Relaxed structures from a DFT study of Me-amd adsorbed on Ru(10-15)

They can include metastable forms and reference structures, such as a clean host or a free molecule. Learned potentials proposed many of the starting structures, and made any amorphous part.

A slab (C4H9N2Ru80), relaxed in rev-vdW-DF2 with the first 40 atoms held:
95
Lattice="12.5651 0 0 -1.1695 10.7792 0 0 0 25" pbc="T T F"
Ru 6.883 0.747 6
Ru 6.591 3.442 6
Ru 6.299 6.136 6
Ru 6.006 8.831 6
Ru 0.308 0.034 6.134
Ru 0.016 2.728 6.134
Ru -0.276 5.423 6.134
Ru -0.569 8.118 6.134
Ru 4.544 1.856 6.803
Ru 4.252 4.551 6.803
Ru 3.96 7.246 6.803
Ru 3.667 9.941 6.803
Ru 10.535 1.143 6.937
Ru 10.242 3.838 6.937
Ru 9.95 6.533 6.937
Ru 9.657 9.227 6.937
Ru 2.498 0.271 7.607
Ru 2.205 2.966 7.607
Ru 1.913 5.661 7.607
Ru 1.621 8.355 7.607
Ru 8.196 2.252 7.741
Ru 7.903 4.947 7.741
Ru 7.611 7.642 7.741
Ru 7.318 10.337 7.741
Ru 0.159 1.381 8.411
Ru -0.134 4.075 8.411
Ru -0.426 6.77 8.411
Ru -0.718 9.465 8.411
Ru 6.149 0.667 8.544
Ru 5.857 3.362 8.544
Ru 5.564 6.057 8.544
Ru 5.272 8.752 8.544
Ru 10.385 2.49 9.214
Ru 10.092 5.185 9.214
Ru 9.8 7.88 9.214
Ru 9.508 10.574 9.214
Ru 3.81 1.777 9.348
Ru 3.518 4.471 9.348
Ru 3.225 7.166 9.348
Ru 2.933 9.861 9.348
Ru 8.346 0.906 10.008
Ru 8.055 3.602 10.007
Ru 7.765 6.296 10.008
Ru 7.47 8.988 10.007
Ru 1.768 0.191 10.113
Ru 1.476 2.886 10.113
Ru 1.184 5.577 10.116
Ru 0.891 8.279 10.116
Ru 6.003 2.015 10.795
Ru 5.711 4.708 10.793
Ru 5.417 7.406 10.795
Ru 5.126 10.101 10.795
Ru 11.687 3.986 10.938
Ru 11.385 6.688 10.938
Ru 11.101 9.391 10.938
Ru 11.977 1.3 10.95
Ru 3.93 0.425 11.646
Ru 3.637 3.122 11.646
Ru 3.343 5.818 11.646
Ru 3.051 8.509 11.646
Ru 9.638 2.407 11.713
Ru 9.336 5.101 11.735
Ru 9.043 7.799 11.736
Ru 8.761 10.495 11.713
Ru 1.583 1.534 12.332
Ru 1.292 4.23 12.329
Ru 0.995 6.923 12.324
Ru 0.709 9.618 12.329
Ru 7.549 0.82 12.472
Ru 7.26 3.517 12.471
Ru 6.969 6.21 12.47
Ru 6.675 8.904 12.47
Ru 11.919 2.637 13.127
Ru 11.596 5.367 13.086
Ru 11.307 8.023 13.085
Ru 11.041 10.758 13.124
Ru 5.328 1.942 13.229
Ru 5.033 4.637 13.229
Ru 4.742 7.331 13.232
Ru 4.452 10.026 13.231
N 11.319 0.056 14.941
N 11.059 2.361 14.943
H 11.066 4.445 15.219
H 10.628 8.807 15.224
H 9.449 3.708 15.346
H 8.884 9.16 15.34
C 10.767 1.161 15.466
C 10.515 3.555 15.588
C 9.886 9.55 15.587
H 9.243 0.108 16.564
C 9.805 1.047 16.621
H 9.08 1.868 16.608
H 10.655 3.533 16.681
H 10.012 9.604 16.681
H 10.33 1.071 17.59

A slab (C4H9N2Ru80), relaxed in rev-vdW-DF2 with the first 40 atoms held:
95
Lattice="12.5651 0 0 -1.1695 10.7792 0 0 0 25" pbc="T T F"
Ru 6.883 0.747 6
Ru 6.591 3.442 6
Ru 6.299 6.136 6
Ru 6.006 8.831 6
Ru 0.308 0.034 6.134
Ru 0.016 2.728 6.134
Ru -0.276 5.423 6.134
Ru -0.569 8.118 6.134
Ru 4.544 1.856 6.803
Ru 4.252 4.551 6.803
Ru 3.96 7.246 6.803
Ru 3.667 9.941 6.803
Ru 10.535 1.143 6.937
Ru 10.242 3.838 6.937
Ru 9.95 6.533 6.937
Ru 9.657 9.227 6.937
Ru 2.498 0.271 7.607
Ru 2.205 2.966 7.607
Ru 1.913 5.661 7.607
Ru 1.621 8.355 7.607
Ru 8.196 2.252 7.741
Ru 7.903 4.947 7.741
Ru 7.611 7.642 7.741
Ru 7.318 10.337 7.741
Ru 0.159 1.381 8.411
Ru -0.134 4.075 8.411
Ru -0.426 6.77 8.411
Ru -0.718 9.465 8.411
Ru 6.149 0.667 8.544
Ru 5.857 3.362 8.544
Ru 5.564 6.057 8.544
Ru 5.272 8.752 8.544
Ru 10.385 2.49 9.214
Ru 10.092 5.185 9.214
Ru 9.8 7.88 9.214
Ru 9.508 10.574 9.214
Ru 3.81 1.777 9.348
Ru 3.518 4.471 9.348
Ru 3.225 7.166 9.348
Ru 2.933 9.861 9.348
Ru 8.347 0.908 10.007
Ru 8.057 3.602 10.008
Ru 7.762 6.293 10.007
Ru 7.468 8.99 10.008
Ru 1.768 0.191 10.113
Ru 1.477 2.883 10.116
Ru 1.183 5.584 10.116
Ru 0.891 8.275 10.114
Ru 6.003 2.013 10.793
Ru 5.709 4.711 10.795
Ru 5.419 7.406 10.795
Ru 5.126 10.1 10.795
Ru 11.98 1.292 10.937
Ru 11.678 3.993 10.938
Ru 11.393 6.697 10.938
Ru 11.1 9.384 10.951
Ru 3.929 0.428 11.646
Ru 3.636 3.123 11.646
Ru 3.344 5.814 11.646
Ru 3.053 8.509 11.646
Ru 9.628 2.407 11.735
Ru 9.336 5.104 11.736
Ru 9.053 7.8 11.713
Ru 8.761 10.492 11.713
Ru 1.585 1.535 12.329
Ru 1.288 4.228 12.324
Ru 1.001 6.923 12.329
Ru 0.706 9.618 12.332
Ru 7.553 0.822 12.471
Ru 7.261 3.516 12.47
Ru 6.967 6.21 12.47
Ru 6.672 8.905 12.472
Ru 11.888 2.672 13.085
Ru 11.6 5.328 13.085
Ru 11.332 8.065 13.126
Ru 11.044 10.723 13.126
Ru 5.326 1.942 13.229
Ru 5.034 4.636 13.232
Ru 4.744 7.331 13.231
Ru 4.451 10.027 13.229
N 10.437 8.148 14.942
N 10.187 10.454 14.943
H 11.382 1.758 15.227
H 10.9 6.116 15.223
H 9.756 1.035 15.335
H 9.161 6.482 15.349
C 9.888 9.255 15.465
C 10.818 0.872 15.587
C 10.168 6.865 15.591
H 8.355 8.21 16.558
C 8.921 9.146 16.617
H 8.201 9.971 16.602
H 10.947 0.846 16.681
H 10.3 6.92 16.683
H 9.444 9.167 17.588

A slab (C4H9N2Ru80), relaxed in rev-vdW-DF2 with the first 40 atoms held:
95
Lattice="12.5651 0 0 -1.1695 10.7792 0 0 0 25" pbc="T T F"
Ru 6.883 0.747 6
Ru 6.591 3.442 6
Ru 6.299 6.136 6
Ru 6.006 8.831 6
Ru 0.308 0.034 6.134
Ru 0.016 2.728 6.134
Ru -0.276 5.423 6.134
Ru -0.569 8.118 6.134
Ru 4.544 1.856 6.803
Ru 4.252 4.551 6.803
Ru 3.96 7.246 6.803
Ru 3.667 9.941 6.803
Ru 10.535 1.143 6.937
Ru 10.242 3.838 6.937
Ru 9.95 6.533 6.937
Ru 9.657 9.227 6.937
Ru 2.498 0.271 7.607
Ru 2.205 2.966 7.607
Ru 1.913 5.661 7.607
Ru 1.621 8.355 7.607
Ru 8.196 2.252 7.741
Ru 7.903 4.947 7.741
Ru 7.611 7.642 7.741
Ru 7.318 10.337 7.741
Ru 0.159 1.381 8.411
Ru -0.134 4.075 8.411
Ru -0.426 6.77 8.411
Ru -0.718 9.465 8.411
Ru 6.149 0.667 8.544
Ru 5.857 3.362 8.544
Ru 5.564 6.057 8.544
Ru 5.272 8.752 8.544
Ru 10.385 2.49 9.214
Ru 10.092 5.185 9.214
Ru 9.8 7.88 9.214
Ru 9.508 10.574 9.214
Ru 3.81 1.777 9.348
Ru 3.518 4.471 9.348
Ru 3.225 7.166 9.348
Ru 2.933 9.861 9.348
Ru 8.347 0.903 10.007
Ru 8.053 3.601 10.008
Ru 7.762 6.297 10.007
Ru 7.473 8.991 10.008
Ru 1.768 0.194 10.116
Ru 1.475 2.886 10.114
Ru 1.183 5.581 10.114
Ru 0.892 8.272 10.116
Ru 6.003 2.017 10.795
Ru 5.71 4.71 10.795
Ru 5.418 7.403 10.793
Ru 5.125 10.101 10.795
Ru 11.978 1.307 10.938
Ru 11.395 6.681 10.938
Ru 11.093 9.383 10.938
Ru 11.685 3.994 10.951
Ru 3.928 0.424 11.646
Ru 3.637 3.12 11.646
Ru 3.344 5.817 11.646
Ru 3.051 8.513 11.646
Ru 9.638 2.411 11.712
Ru 9.346 5.102 11.712
Ru 9.043 7.796 11.735
Ru 8.751 10.494 11.735
Ru 1.585 1.534 12.329
Ru 1.29 4.229 12.332
Ru 1 6.925 12.329
Ru 0.703 9.617 12.324
Ru 7.552 0.82 12.47
Ru 7.257 3.515 12.472
Ru 6.968 6.212 12.471
Ru 6.676 8.905 12.47
Ru 11.917 2.674 13.125
Ru 11.626 5.332 13.126
Ru 11.304 8.062 13.086
Ru 11.015 10.718 13.085
Ru 5.329 1.941 13.231
Ru 5.035 4.637 13.229
Ru 4.741 7.332 13.229
Ru 4.449 10.026 13.232
N 11.013 2.751 14.937
N 10.752 5.056 14.934
H 11.496 0.726 15.223
H 10.744 7.14 15.215
H 9.751 1.071 15.33
H 9.129 6.395 15.311
C 10.454 3.855 15.454
C 10.751 1.465 15.582
C 10.191 6.247 15.572
H 8.702 4.524 16.511
H 8.97 2.778 16.593
C 9.474 3.751 16.596
H 10.872 1.521 16.676
H 10.311 6.223 16.667
H 9.973 3.875 17.571

A slab (C4H9N2Ru80), relaxed in rev-vdW-DF2 with the first 40 atoms held:
95
Lattice="12.5651 0 0 -1.1695 10.7792 0 0 0 25" pbc="T T F"
Ru 6.883 0.747 6
Ru 6.591 3.442 6
Ru 6.299 6.136 6
Ru 6.006 8.831 6
Ru 0.308 0.034 6.134
Ru 0.016 2.728 6.134
Ru -0.276 5.423 6.134
Ru -0.569 8.118 6.134
Ru 4.544 1.856 6.803
Ru 4.252 4.551 6.803
Ru 3.96 7.246 6.803
Ru 3.667 9.941 6.803
Ru 10.535 1.143 6.937
Ru 10.242 3.838 6.937
Ru 9.95 6.533 6.937
Ru 9.657 9.227 6.937
Ru 2.498 0.271 7.607
Ru 2.205 2.966 7.607
Ru 1.913 5.661 7.607
Ru 1.621 8.355 7.607
Ru 8.196 2.252 7.741
Ru 7.903 4.947 7.741
Ru 7.611 7.642 7.741
Ru 7.318 10.337 7.741
Ru 0.159 1.381 8.411
Ru -0.134 4.075 8.411
Ru -0.426 6.77 8.411
Ru -0.718 9.465 8.411
Ru 6.149 0.667 8.544
Ru 5.857 3.362 8.544
Ru 5.564 6.057 8.544
Ru 5.272 8.752 8.544
Ru 10.385 2.49 9.214
Ru 10.092 5.185 9.214
Ru 9.8 7.88 9.214
Ru 9.508 10.574 9.214
Ru 3.81 1.777 9.348
Ru 3.518 4.471 9.348
Ru 3.225 7.166 9.348
Ru 2.933 9.861 9.348
Ru 8.351 0.906 10.008
Ru 8.052 3.6 10.009
Ru 7.765 6.294 10.015
Ru 7.467 8.989 10.007
Ru 1.77 0.192 10.112
Ru 1.473 2.884 10.107
Ru 1.181 5.579 10.109
Ru 0.888 8.277 10.107
Ru 6.005 2.016 10.795
Ru 5.713 4.705 10.792
Ru 5.417 7.411 10.787
Ru 5.128 10.099 10.796
Ru 11.968 1.298 10.933
Ru 11.677 3.993 10.931
Ru 11.381 6.688 10.934
Ru 11.091 9.384 10.932
Ru 3.926 0.425 11.649
Ru 3.344 5.815 11.606
Ru 3.047 8.516 11.645
Ru 9.624 2.411 11.748
Ru 3.632 3.117 11.65
Ru 9.344 5.094 11.726
Ru 9.05 7.806 11.723
Ru 8.748 10.487 11.746
Ru 1.578 1.532 12.322
Ru 1.288 4.229 12.318
Ru 0.996 6.922 12.316
Ru 0.7 9.62 12.323
Ru 7.557 0.82 12.47
Ru 7.255 3.497 12.47
Ru 7.001 6.216 12.54
Ru 6.664 8.917 12.471
Ru 11.89 2.657 13.079
Ru 11.613 5.343 13.081
Ru 11.317 8.047 13.079
Ru 11.012 10.737 13.081
Ru 5.324 1.936 13.225
Ru 4.689 7.35 13.243
Ru 4.446 10.029 13.227
Ru 4.985 4.595 13.25
N 7.329 6.256 14.649
H 9.238 7.084 14.574
N 5.041 6.013 14.884
H 9.201 5.405 15.149
H 2.968 6.032 15.17
C 8.67 6.374 15.199
C 6.314 6.017 15.443
C 3.874 5.918 15.782
H 8.672 6.75 16.233
H 3.816 4.938 16.285
H 3.887 6.719 16.539
C 6.464 5.743 16.913
H 7.446 5.32 17.143
H 5.699 5.035 17.251
H 6.339 6.67 17.498

A slab (C4H9N2Ru80), relaxed in rev-vdW-DF2 with the first 40 atoms held:
95
Lattice="12.5651 0 0 -1.1695 10.7792 0 0 0 25" pbc="T T F"
Ru 6.883 0.747 6
Ru 6.591 3.442 6
Ru 6.299 6.136 6
Ru 6.006 8.831 6
Ru 0.308 0.034 6.134
Ru 0.016 2.728 6.134
Ru -0.276 5.423 6.134
Ru -0.569 8.118 6.134
Ru 4.544 1.856 6.803
Ru 4.252 4.551 6.803
Ru 3.96 7.246 6.803
Ru 3.667 9.941 6.803
Ru 10.535 1.143 6.937
Ru 10.242 3.838 6.937
Ru 9.95 6.533 6.937
Ru 9.657 9.227 6.937
Ru 2.498 0.271 7.607
Ru 2.205 2.966 7.607
Ru 1.913 5.661 7.607
Ru 1.621 8.355 7.607
Ru 8.196 2.252 7.741
Ru 7.903 4.947 7.741
Ru 7.611 7.642 7.741
Ru 7.318 10.337 7.741
Ru 0.159 1.381 8.411
Ru -0.134 4.075 8.411
Ru -0.426 6.77 8.411
Ru -0.718 9.465 8.411
Ru 6.149 0.667 8.544
Ru 5.857 3.362 8.544
Ru 5.564 6.057 8.544
Ru 5.272 8.752 8.544
Ru 10.385 2.49 9.214
Ru 10.092 5.185 9.214
Ru 9.8 7.88 9.214
Ru 9.508 10.574 9.214
Ru 3.81 1.777 9.348
Ru 3.518 4.471 9.348
Ru 3.225 7.166 9.348
Ru 2.933 9.861 9.348
Ru 8.347 0.903 10.007
Ru 8.053 3.601 10.007
Ru 7.762 6.297 10.007
Ru 7.473 8.991 10.008
Ru 1.768 0.195 10.116
Ru 1.475 2.886 10.114
Ru 1.183 5.581 10.113
Ru 0.892 8.273 10.116
Ru 6.003 2.017 10.795
Ru 5.71 4.71 10.795
Ru 5.418 7.403 10.793
Ru 5.124 10.101 10.795
Ru 11.977 1.308 10.939
Ru 11.395 6.682 10.937
Ru 11.093 9.383 10.938
Ru 11.685 3.994 10.951
Ru 3.928 0.425 11.646
Ru 3.637 3.12 11.646
Ru 3.344 5.817 11.646
Ru 3.051 8.513 11.646
Ru 9.637 2.411 11.712
Ru 9.346 5.102 11.712
Ru 9.043 7.796 11.735
Ru 8.751 10.494 11.735
Ru 1.585 1.534 12.33
Ru 1.291 4.228 12.332
Ru 1.001 6.925 12.329
Ru 0.703 9.618 12.324
Ru 7.552 0.82 12.47
Ru 7.257 3.515 12.472
Ru 6.968 6.212 12.471
Ru 6.676 8.905 12.47
Ru 11.913 2.676 13.127
Ru 11.63 5.335 13.124
Ru 11.303 8.062 13.085
Ru 11.016 10.719 13.086
Ru 5.329 1.941 13.231
Ru 5.035 4.637 13.229
Ru 4.741 7.332 13.229
Ru 4.449 10.026 13.232
N 10.99 2.762 14.932
N 10.764 5.072 14.935
H 11.422 0.722 15.2
H 10.798 7.153 15.227
H 9.689 1.111 15.32
H 9.166 6.441 15.307
C 10.447 3.874 15.451
C 10.699 1.479 15.569
C 10.223 6.27 15.574
H 8.675 4.545 16.466
H 8.976 2.809 16.623
C 9.461 3.79 16.589
H 10.828 1.523 16.663
H 10.334 6.238 16.671
H 9.949 3.965 17.562
